Relaxed structures from a DFT study of these cases:
- a regular Si-Si bond with added 2 H near the interface of SiO2 on Si(001)
- a regular Si-Si bond near the interface of SiO2 on Si(001)

They can include metastable forms and reference structures, such as a clean host or a free molecule. Learned potentials proposed many of the starting structures, and made any amorphous part.

A periodic cell (H8O86Si166), relaxed in r2SCAN:
260
Lattice="12.1738 0 0 0 12.1738 0 -0.3008 0.1299 29.8115" pbc="T T T"
O 1.048 8.349 0.019
Si 9.384 11.258 0.112
O 3.824 1.377 0.177
Si 2.274 0.926 0.524
Si 4.097 5.468 0.505
Si 2.538 8.984 0.458
O 10.431 10.07 0.452
Si 7.151 10.576 0.641
Si 5.295 1.927 0.677
Si 11.926 3.896 0.722
Si 11.846 7.711 0.686
Si 7.806 6.723 0.758
Si 9.59 3.277 0.909
O 9.942 0.286 1.029
Si 2.355 11.009 1.708
Si 3.513 7.32 1.843
Si 6.139 0.096 1.921
Si 1.148 2.441 1.944
Si 10.914 9.45 1.917
Si 4.824 3.781 1.99
Si 12.109 5.848 1.984
Si 7.318 8.624 1.958
Si 8.511 4.986 2.054
Si 9.7 1.389 2.226
Si 5.389 7.989 3.193
Si 0.535 10.426 3.167
Si 4.21 11.576 3.159
Si 2.961 3.154 3.298
Si 6.662 4.325 3.34
Si 1.76 6.67 3.282
Si 7.832 0.702 3.435
Si 10.303 5.526 3.438
Si 9.084 9.156 3.384
Si 11.618 1.793 3.457
Si 3.579 1.24 4.566
Si 6.023 6.184 4.627
Si 1.129 8.567 4.566
Si 4.79 9.785 4.599
Si 7.22 2.523 4.748
Si 10.938 3.673 4.738
Si 2.386 4.922 4.717
Si 8.486 11.006 4.714
Si -0.022 12.121 4.732
Si 9.69 7.356 4.763
Si 1.813 0.62 6.021
Si 5.369 1.855 6.013
Si 4.228 5.542 6.027
Si 11.538 7.985 6.045
Si 2.965 9.163 5.964
Si 6.618 10.373 6.008
Si 9.08 3.088 6.07
Si 0.571 4.305 6.08
Si 7.828 6.745 6.051
Si 10.297 11.592 6.081
Si 6.008 0.032 7.371
Si 9.689 1.26 7.414
Si 1.181 2.456 7.392
Si 4.8 3.69 7.379
Si 8.453 4.916 7.412
Si -0.045 6.144 7.405
Si 3.59 7.361 7.376
Si 7.227 8.565 7.407
Si 10.898 9.773 7.438
Si 2.388 10.972 7.378
Si 7.841 0.645 8.737
Si 4.198 11.585 8.749
Si 11.517 1.877 8.758
Si 2.992 3.085 8.754
Si 6.622 4.284 8.758
Si 10.291 5.53 8.755
Si 1.78 6.737 8.757
Si 5.41 7.946 8.767
Si 9.057 9.153 8.78
Si 0.559 10.404 8.763
Si -0.057 0.062 10.122
Si 3.587 1.251 10.103
Si 7.248 2.467 10.117
Si 10.917 3.707 10.122
Si 2.394 4.907 10.121
Si 6.005 6.102 10.137
Si 9.653 7.312 10.141
Si 1.145 8.558 10.102
Si 4.805 9.773 10.118
Si 8.447 11.004 10.108
Si 1.764 0.669 11.487
Si 5.412 1.851 11.459
Si 9.076 3.11 11.473
Si 0.587 4.29 11.484
Si 4.189 5.503 11.53
Si 7.83 6.686 11.516
Si 11.495 7.933 11.463
Si 2.97 9.145 11.451
Si 6.624 10.402 11.473
Si 10.274 11.63 11.46
Si 9.689 1.3 12.826
Si -0.02 6.112 12.823
Si 7.199 8.553 12.8
Si 10.843 9.77 12.775
Si 2.348 10.968 12.776
Si 6.009 12.227 12.843
Si 1.202 2.491 12.898
Si 4.822 3.644 12.861
Si 8.456 4.87 12.929
Si 3.547 7.354 12.866
Si 9.001 9.202 14.131
Si 0.513 10.326 14.093
Si 4.151 11.556 14.147
Si 7.841 0.751 14.175
Si 11.507 1.903 14.211
Si 10.365 5.519 14.198
Si 5.385 7.982 14.184
Si 3.064 3.015 14.297
Si 6.59 4.231 14.296
Si 1.751 6.703 14.264
Si -0.091 12.154 15.419
Si 5.984 6.168 15.514
Si 9.725 7.408 15.454
Si 8.377 11.068 15.453
Si 3.597 1.105 15.644
Si 10.929 3.707 15.637
Si 2.514 4.891 15.614
Si 1.062 8.553 15.571
Si 4.78 9.785 15.57
Si 7.16 2.395 15.765
Si 7.95 6.595 16.678
Si 10.291 11.448 16.73
Si 1.776 0.106 16.817
Si 2.834 9.358 16.844
Si 6.448 10.927 16.796
Si 8.902 3.556 16.901
Si 0.683 4.317 16.926
Si 11.259 8.474 16.897
Si 5.545 1.049 17.016
Si 4.308 5.572 17.039
O 8.309 5.068 17.153
O 10.747 9.97 17.274
O 2.329 10.829 17.348
O 0.38 5.784 17.569
H 4.8 4.348 17.743
H 10.051 0.167 17.895
O 7.844 7.619 17.947
O 1.238 0.773 18.204
O 1.036 3.367 18.213
O 3.062 8.422 18.189
O 6.887 10.157 18.195
O 9.258 3.108 18.44
O 11.358 7.854 18.407
Si 4.133 7.295 18.682
Si 11.721 6.348 18.829
Si 7.018 8.675 18.84
O 10.379 5.484 19.013
O 5.525 8.076 18.991
Si 1.569 2.095 19.055
Si 4.601 1.346 19.213
O 3.181 2.174 19.245
Si 9.675 4.16 19.609
O 4.348 12.018 19.825
O 0.471 6.32 20.137
O 5.591 2.164 20.208
O 3.703 6.71 20.164
O 7.805 8.82 20.242
O 8.39 4.645 20.434
O 0.773 1.979 20.462
O 10.758 3.436 20.529
H 2.159 10.979 20.593
O 6.05 5.71 20.8
O 7.967 1.463 21.049
O 10.568 0.886 21.143
H 2.413 7.987 21.109
Si 3.475 11.394 21.07
Si 11.527 2.203 21.2
O 8.705 11.146 21.162
Si 4.697 6.349 21.418
Si 6.533 2.038 21.515
Si 7.259 4.925 21.526
Si 9.084 0.458 21.648
Si 0.553 6.927 21.625
Si 8.112 9.696 21.564
O 4.227 10.125 21.742
O 1.711 8.042 21.766
O 11.31 7.607 21.993
O 6.732 3.518 22.137
O 3.325 0.383 22.192
O 5.065 7.699 22.214
O 4.023 5.249 22.388
O 6.733 9.809 22.391
O 9.207 9.016 22.519
O 5.84 1.087 22.641
O 0.786 5.657 22.601
Si 5.239 9.248 22.636
O 11.774 2.642 22.74
O 7.759 5.85 22.761
Si 4.314 1.148 23.212
O 3.874 2.697 23.218
O 9.907 4.512 23.205
Si 10.401 8.185 23.18
O 8.982 0.596 23.261
Si 3.859 4.242 23.648
Si 10.985 3.503 23.863
Si 8.929 5.628 23.857
O 9.763 6.992 24.077
Si 1.05 5.333 24.151
O 11.328 9.072 24.185
O 4.964 9.36 24.235
O 2.425 4.534 24.325
O 11.252 0.168 24.408
Si 9.833 0.925 24.584
O 4.218 0.426 24.668
O -0.132 4.376 24.721
O 10.136 2.497 24.796
O 4.982 4.487 24.792
O 1.662 11.958 24.904
O 1.101 6.735 24.954
O 8.353 5.133 25.27
O 4.701 7.004 25.279
Si 5.387 8.45 25.513
Si 0.184 12.093 25.547
O 7.018 8.428 25.668
Si 3.041 12.25 25.724
Si 11.14 9.345 25.769
O 9.058 0.413 25.88
Si 4.867 5.564 26.006
O 9.547 9.397 25.987
O -0.261 10.684 26.251
Si 1.086 7.363 26.436
O 0.233 1.209 26.549
O 2.208 8.511 26.566
Si 8.059 9.251 26.605
O 2.834 1.368 26.685
O 11.79 8.099 26.654
O 3.247 10.987 26.701
Si 7.748 5.087 26.762
O 6.259 5.704 26.807
O 7.455 10.738 26.807
O 3.595 5.144 26.912
O 4.79 8.993 26.916
O 7.524 3.557 27.205
Si 8.278 12.085 27.18
Si 3.295 9.484 27.283
Si 1.467 1.857 27.415
O 1.545 3.481 27.468
O 1.243 6.15 27.496
O 7.28 1.036 27.744
O 8.776 5.921 27.727
Si 2.267 4.903 27.807
O 8.289 8.512 28.023
H 11.069 7.733 28.156
Si 7.306 2.511 28.41
O 9.333 11.725 28.352
Si 8.81 7.175 28.787
O 1.253 1.18 28.872
O 3.036 9.44 28.874
O 10.579 7.515 29.002
H -0.188 4.269 29.117
O 5.899 2.602 29.218
O 4.809 6.147 29.172
H 6.073 10.457 29.209
O 8.57 2.765 29.376
O 2.582 4.944 29.398
H 5.715 6.42 29.479

A periodic cell (H8O86Si166, charge +2), relaxed in HSE06:
260
Lattice="12.1738 0 0 0 12.1738 0 -0.3008 0.1299 29.8115" pbc="T T T"
O 1.045 8.342 0.036
Si 9.358 11.249 0.109
O 3.827 1.398 0.221
Si 2.544 8.998 0.427
O 10.378 10.041 0.454
Si 2.281 0.928 0.551
Si 7.112 10.588 0.626
Si 5.307 1.913 0.698
Si 11.923 3.881 0.731
Si 4.387 5.511 0.701
Si 11.861 7.724 0.736
Si 7.613 6.654 0.786
Si 9.587 3.246 0.898
O 9.91 0.26 1.042
Si 2.352 11.004 1.708
Si 6.122 0.084 1.943
Si 3.557 7.373 1.851
Si 10.901 9.47 1.923
Si 1.135 2.427 1.965
Si 12.108 5.833 1.986
Si 7.198 8.634 1.96
Si 4.853 3.712 2.096
Si 8.442 4.906 2.073
Si 9.684 1.367 2.234
Si 0.531 10.429 3.165
Si 4.191 11.571 3.171
Si 2.925 3.149 3.331
Si 1.777 6.649 3.263
Si 5.352 8.004 3.283
Si 7.818 0.69 3.444
Si 6.652 4.291 3.447
Si 10.264 5.561 3.411
Si 9.058 9.091 3.351
Si 11.598 1.781 3.459
Si 1.132 8.56 4.544
Si 3.56 1.229 4.579
Si 4.765 9.815 4.649
Si 10.891 3.672 4.703
Si 2.373 4.924 4.733
Si 6.01 6.181 4.678
Si 8.451 10.967 4.683
Si -0.038 12.112 4.735
Si 7.219 2.476 4.806
Si 9.664 7.346 4.782
Si 1.791 0.613 6.026
Si 5.341 1.84 6.035
Si 11.538 7.975 6.03
Si 2.938 9.159 5.98
Si 6.609 10.369 6.027
Si 9.077 3.078 6.089
Si 0.529 4.312 6.056
Si 4.206 5.535 6.055
Si 7.817 6.739 6.085
Si 10.273 11.557 6.057
Si 9.678 1.231 7.404
Si 1.149 2.457 7.373
Si 4.783 3.68 7.392
Si 8.441 4.903 7.428
Si -0.064 6.138 7.4
Si 3.572 7.361 7.388
Si 7.215 8.565 7.426
Si 10.889 9.759 7.427
Si 2.367 10.97 7.387
Si 5.996 12.198 7.388
Si 7.831 0.643 8.739
Si 11.501 1.861 8.747
Si 2.961 3.081 8.745
Si 6.606 4.277 8.765
Si 10.28 5.526 8.758
Si 1.76 6.73 8.755
Si 5.395 7.943 8.775
Si 9.054 9.148 8.782
Si 0.539 10.399 8.762
Si 4.18 11.575 8.752
Si -0.069 0.058 10.119
Si 3.567 1.248 10.093
Si 7.238 2.462 10.117
Si 10.903 3.695 10.11
Si 2.377 4.901 10.114
Si 5.991 6.096 10.136
Si 9.643 7.307 10.141
Si 1.128 8.553 10.095
Si 4.791 9.77 10.12
Si 8.443 11.002 10.104
Si 5.396 1.849 11.446
Si 2.953 9.14 11.442
Si 1.751 0.665 11.481
Si 9.066 3.107 11.467
Si 0.572 4.279 11.473
Si 4.174 5.497 11.52
Si 7.819 6.68 11.509
Si 11.484 7.931 11.458
Si 6.616 10.401 11.461
Si 10.264 11.632 11.457
Si 9.683 1.302 12.821
Si 4.809 3.64 12.848
Si -0.031 6.106 12.806
Si 7.191 8.552 12.783
Si 10.835 9.771 12.766
Si 2.335 10.964 12.764
Si 6 12.227 12.825
Si 1.192 2.487 12.89
Si 8.446 4.866 12.917
Si 3.535 7.349 12.85
Si 8.991 9.204 14.113
Si 0.504 10.327 14.084
Si 4.144 11.556 14.122
Si 7.831 0.752 14.158
Si 11.501 1.906 14.206
Si 10.356 5.518 14.178
Si 1.74 6.698 14.244
Si 5.377 7.981 14.158
Si 3.054 3.015 14.286
Si 6.579 4.226 14.278
Si 9.719 7.408 15.426
Si 8.373 11.07 15.431
Si -0.097 12.155 15.411
Si 5.979 6.168 15.484
Si 4.777 9.787 15.536
Si 3.592 1.099 15.619
Si 10.927 3.72 15.624
Si 2.507 4.897 15.597
Si 1.058 8.548 15.55
Si 7.148 2.392 15.745
Si 7.945 6.595 16.646
Si 10.286 11.437 16.714
Si 1.778 0.099 16.801
Si 2.839 9.353 16.811
Si 6.442 10.925 16.768
Si 8.893 3.559 16.872
Si 0.684 4.325 16.92
Si 11.256 8.463 16.872
Si 5.536 1.042 16.991
Si 4.31 5.574 17.01
O 8.297 5.067 17.111
O 10.742 9.957 17.237
O 2.331 10.82 17.309
O 0.413 5.773 17.611
H 4.799 4.346 17.703
H 10.043 0.146 17.885
O 7.843 7.622 17.909
O 3.085 8.422 18.15
O 1.268 0.756 18.199
O 1.04 3.336 18.168
O 6.877 10.149 18.162
O 9.239 3.109 18.411
O 11.351 7.843 18.379
Si 4.149 7.297 18.653
Si 11.71 6.349 18.833
Si 7.028 8.674 18.812
Si 1.579 2.09 19.034
O 10.374 5.472 18.982
O 5.542 8.065 18.98
Si 4.597 1.346 19.196
O 3.189 2.19 19.233
Si 9.667 4.155 19.578
O 4.316 12.03 19.815
O 3.708 6.715 20.134
O 5.614 2.133 20.186
O 0.397 6.344 20.183
O 7.835 8.826 20.205
O 0.773 1.99 20.438
O 8.394 4.645 20.416
O 10.741 3.424 20.502
H 2.123 11.008 20.606
O 6.06 5.729 20.783
O 10.58 0.879 21.134
O 7.981 1.46 21.084
H 2.38 8.008 21.074
O 8.721 11.145 21.144
Si 3.452 11.406 21.058
Si 11.525 2.203 21.169
Si 4.701 6.363 21.382
Si 6.537 2.035 21.502
Si 7.259 4.925 21.495
Si 8.122 9.699 21.531
Si 9.104 0.447 21.645
Si 0.532 6.967 21.654
O 1.698 8.073 21.747
O 4.208 10.126 21.702
O 6.721 3.525 22.103
O 11.313 7.652 22.082
O 3.331 0.371 22.211
O 5.05 7.707 22.198
O 6.726 9.812 22.328
O 4.039 5.251 22.354
O 9.192 9.044 22.538
O 5.839 1.111 22.646
Si 5.234 9.263 22.576
O 11.757 2.65 22.713
O 0.797 5.715 22.65
O 7.765 5.836 22.74
Si 4.316 1.155 23.209
O 3.857 2.7 23.218
Si 10.37 8.223 23.234
O 9.031 0.553 23.266
O 9.937 4.558 23.258
Si 3.878 4.249 23.604
Si 8.915 5.652 23.848
Si 11.002 3.502 23.854
O 9.702 7.031 24.116
Si 1.069 5.33 24.176
O 4.981 9.409 24.187
O 2.478 4.587 24.329
O 11.269 9.093 24.284
O 11.272 0.194 24.5
Si 9.841 0.934 24.591
O 4.229 0.459 24.682
O -0.077 4.32 24.72
O 5.034 4.485 24.741
O 10.128 2.509 24.781
O 1.68 11.979 24.979
O 1.066 6.68 25.07
O 4.849 7.02 25.158
O 8.277 5.169 25.259
Si 5.425 8.5 25.438
O 7.049 8.489 25.63
Si 0.21 12.135 25.625
Si 3.077 12.275 25.751
O 9.032 0.451 25.889
Si 4.918 5.599 25.894
Si 11.161 9.369 25.867
O 9.581 9.402 26.178
O -0.238 10.717 26.329
Si 1.092 7.362 26.514
O 0.3 1.284 26.596
O 2.206 8.526 26.557
Si 8.043 9.282 26.623
O 2.897 1.381 26.739
Si 7.711 5.058 26.739
O 3.308 10.999 26.716
O 3.646 5.286 26.818
O 11.806 8.112 26.76
O 7.44 10.759 26.833
O 6.212 5.697 26.902
O 4.788 8.944 26.866
O 7.477 3.542 27.193
Si 8.269 12.106 27.181
Si 3.312 9.486 27.25
Si 1.546 1.902 27.465
O 1.731 3.531 27.626
O 1.339 6.191 27.627
O 7.255 1.03 27.773
Si 2.431 4.986 27.822
O 8.701 5.88 27.758
O 8.122 8.471 28.041
H 10.935 7.7 28.222
Si 7.292 2.504 28.412
O 9.313 11.738 28.361
Si 8.726 7.163 28.747
H 5.8 6.043 28.82
O 1.277 1.207 28.904
O 3.062 9.402 28.851
H -0.167 4.269 29.133
O 10.435 7.5 29.069
H 6.016 10.474 29.208
O 5.905 2.635 29.253
O 8.57 2.789 29.349
O 3.13 5.146 29.291
O 5.732 6.189 29.789

A periodic cell (H8O86Si166, charge +2), relaxed in HSE06:
260
Lattice="12.1738 0 0 0 12.1738 0 -0.3008 0.1299 29.8115" pbc="T T T"
H 8.699 6.772 0.111
Si 9.338 11.269 0.123
O 3.807 1.393 0.224
O 5.936 6.072 0.235
Si 2.553 8.995 0.43
O 10.344 10.046 0.436
Si 2.261 0.927 0.556
Si 11.846 7.721 0.587
Si 7.083 10.612 0.625
Si 5.28 1.923 0.712
Si 11.897 3.89 0.742
Si 4.402 5.525 0.721
Si 9.562 3.243 0.909
O 9.893 0.259 1.077
Si 7.221 6.567 1.105
Si 2.335 10.999 1.707
Si 12.07 5.875 1.945
Si 3.499 7.352 1.87
Si 10.901 9.429 1.875
Si 6.094 0.095 1.956
Si 1.102 2.421 1.968
Si 7.166 8.696 2.007
Si 4.79 3.706 2.115
Si 8.402 4.857 2.141
Si 9.66 1.373 2.262
Si 0.503 10.413 3.151
Si 4.166 11.565 3.18
Si 1.721 6.652 3.27
Si 5.296 8.002 3.298
Si 9.066 9.087 3.348
Si 2.887 3.126 3.35
Si 10.248 5.565 3.406
Si 7.793 0.682 3.46
Si 11.579 1.779 3.473
Si 6.592 4.242 3.484
Si 3.529 1.214 4.596
Si 1.097 8.557 4.552
Si 10.877 3.678 4.705
Si 2.337 4.921 4.729
Si 5.983 6.169 4.684
Si 4.735 9.815 4.669
Si 8.443 10.956 4.686
Si 12.114 12.095 4.731
Si 7.189 2.448 4.843
Si 9.642 7.34 4.786
Si 1.763 0.595 6.035
Si 11.512 7.974 6.04
Si 2.905 9.152 5.989
Si 6.595 10.36 6.029
Si 5.308 1.82 6.057
Si 9.061 3.075 6.093
Si 0.509 4.306 6.066
Si 4.172 5.528 6.054
Si 7.794 6.732 6.085
Si 10.257 11.553 6.063
Si 9.665 1.228 7.407
Si 1.13 2.448 7.377
Si 4.759 3.675 7.395
Si 8.422 4.898 7.43
Si 12.089 6.135 7.405
Si 3.549 7.353 7.392
Si 7.196 8.556 7.428
Si 10.867 9.755 7.436
Si 2.343 10.959 7.399
Si 5.977 12.182 7.399
Si 7.817 0.637 8.74
Si 2.942 3.073 8.748
Si 11.486 1.855 8.754
Si 6.587 4.27 8.764
Si 10.261 5.52 8.761
Si 1.74 6.722 8.76
Si 5.375 7.934 8.776
Si 9.033 9.141 8.786
Si 0.519 10.389 8.772
Si 4.162 11.562 8.759
Si -0.083 0.052 10.124
Si 3.554 1.24 10.095
Si 7.224 2.457 10.115
Si 10.889 3.69 10.112
Si 2.362 4.894 10.117
Si 5.976 6.09 10.136
Si 9.627 7.301 10.144
Si 1.113 8.544 10.101
Si 4.776 9.759 10.125
Si 8.428 10.997 10.106
Si 5.385 1.842 11.444
Si 2.94 9.131 11.446
Si 1.74 0.658 11.483
Si 9.053 3.101 11.465
Si 0.559 4.272 11.475
Si 4.161 5.49 11.52
Si 7.805 6.673 11.51
Si 11.47 7.922 11.461
Si 6.603 10.394 11.462
Si 10.251 11.624 11.459
Si 9.673 1.296 12.818
Si 4.803 3.634 12.845
Si -0.04 6.099 12.808
Si 7.181 8.546 12.783
Si 10.826 9.764 12.766
Si 2.326 10.957 12.764
Si 5.992 12.222 12.824
Si 1.183 2.481 12.89
Si 8.437 4.86 12.917
Si 3.526 7.342 12.852
Si 8.983 9.196 14.111
Si 0.496 10.32 14.083
Si 4.138 11.549 14.119
Si 7.824 0.748 14.156
Si 11.492 1.897 14.204
Si 10.349 5.508 14.178
Si 1.732 6.692 14.244
Si 5.37 7.974 14.158
Si 3.049 3.008 14.28
Si 6.573 4.22 14.277
Si 9.716 7.402 15.422
Si 8.369 11.065 15.425
Si -0.102 12.149 15.409
Si 5.979 6.162 15.483
Si 1.053 8.543 15.55
Si 4.773 9.783 15.535
Si 3.59 1.094 15.613
Si 10.922 3.71 15.622
Si 2.508 4.891 15.591
Si 7.148 2.389 15.744
Si 7.946 6.588 16.645
Si 10.28 11.433 16.712
Si 1.778 0.096 16.791
Si 2.835 9.352 16.808
Si 6.441 10.923 16.761
Si 8.893 3.554 16.876
Si 0.685 4.318 16.908
Si 11.251 8.461 16.868
Si 5.536 1.037 16.982
Si 4.309 5.571 17.006
O 8.3 5.063 17.119
O 10.732 9.952 17.238
O 2.327 10.818 17.308
O 0.407 5.774 17.581
H 4.795 4.347 17.709
H 10.035 0.141 17.883
O 7.85 7.62 17.906
O 3.087 8.423 18.149
O 1.275 0.764 18.187
O 1.046 3.346 18.17
O 6.884 10.153 18.157
O 9.244 3.104 18.415
O 11.347 7.839 18.375
Si 4.157 7.301 18.641
Si 11.72 6.345 18.814
Si 7.036 8.677 18.802
Si 1.594 2.094 19.021
O 10.392 5.462 18.987
O 5.549 8.07 18.971
Si 4.61 1.346 19.185
O 3.203 2.194 19.222
Si 9.683 4.146 19.58
O 4.325 12.036 19.817
O 0.432 6.341 20.149
O 3.728 6.722 20.128
O 5.633 2.131 20.172
O 7.845 8.831 20.196
O 0.796 1.98 20.429
O 8.418 4.644 20.427
O 10.758 3.409 20.502
H 2.137 11.009 20.619
O 6.096 5.754 20.794
O 10.602 0.873 21.143
O 8.002 1.465 21.084
H 2.417 8.021 21.058
Si 3.468 11.414 21.063
Si 11.552 2.194 21.163
O 8.738 11.147 21.151
Si 4.722 6.374 21.374
Si 6.553 2.038 21.491
Si 7.282 4.928 21.502
Si 8.136 9.699 21.521
Si 9.122 0.45 21.647
Si 0.57 6.967 21.615
O 1.721 8.086 21.717
O 4.231 10.138 21.708
O 6.728 3.528 22.093
O 11.348 7.647 22.051
O 3.345 0.378 22.218
O 5.055 7.713 22.204
O 4.048 5.251 22.322
O 6.75 9.805 22.332
O 9.216 9.034 22.52
O 5.856 1.115 22.637
O 0.841 5.718 22.613
Si 5.253 9.269 22.581
O 11.81 2.639 22.705
O 7.799 5.818 22.761
Si 4.337 1.166 23.206
O 3.876 2.71 23.218
O 10.005 4.558 23.197
Si 10.395 8.205 23.194
O 9.048 0.558 23.27
Si 3.913 4.264 23.586
Si 11.049 3.505 23.829
Si 8.979 5.624 23.835
Si 1.11 5.338 24.137
O 9.754 7.019 24.097
O 11.306 9.09 24.247
O 5.007 9.423 24.191
O 2.518 4.612 24.326
O 11.293 0.199 24.492
Si 9.863 0.949 24.588
O 4.261 0.476 24.684
O -0.04 4.343 24.696
O 5.083 4.523 24.69
O 10.169 2.522 24.763
O 1.104 6.72 25.007
O 1.716 11.994 24.976
O 4.805 7.054 25.179
O 8.433 5.089 25.256
Si 5.443 8.511 25.444
O 7.073 8.5 25.628
Si 0.247 12.174 25.608
Si 3.112 0.126 25.755
Si 11.161 9.448 25.792
O 9.069 0.46 25.893
Si 4.989 5.613 25.874
O 9.614 9.385 26.166
O -0.205 10.734 26.305
Si 1.255 7.343 26.457
O 2.262 8.574 26.524
O 0.326 1.311 26.58
Si 8.061 9.28 26.633
O 2.919 1.402 26.739
Si 7.79 5.066 26.718
O 6.341 5.765 26.744
O 11.882 8.124 26.715
O 3.336 11.031 26.731
O 3.751 5.224 26.825
O 7.486 10.763 26.84
O 4.839 8.991 26.874
O 7.491 3.58 27.23
Si 8.281 12.137 27.184
Si 3.369 9.523 27.27
Si 1.571 1.918 27.471
O 1.763 3.542 27.624
O 1.446 6.195 27.566
H 11.44 7.929 27.602
O 7.244 1.058 27.731
O 8.824 5.884 27.71
Si 2.526 4.966 27.826
O 8.198 8.45 28.034
Si 7.271 2.518 28.42
O 9.307 11.79 28.382
Si 9.037 7.204 28.596
O 1.274 1.209 28.894
O 3.091 9.41 28.855
O 10.602 7.551 28.956
H -0.2 4.241 29.134
H 5.994 10.475 29.207
O 5.884 2.616 29.258
O 3.137 5.146 29.309
O 8.546 2.757 29.374
O 0.774 8.485 29.786
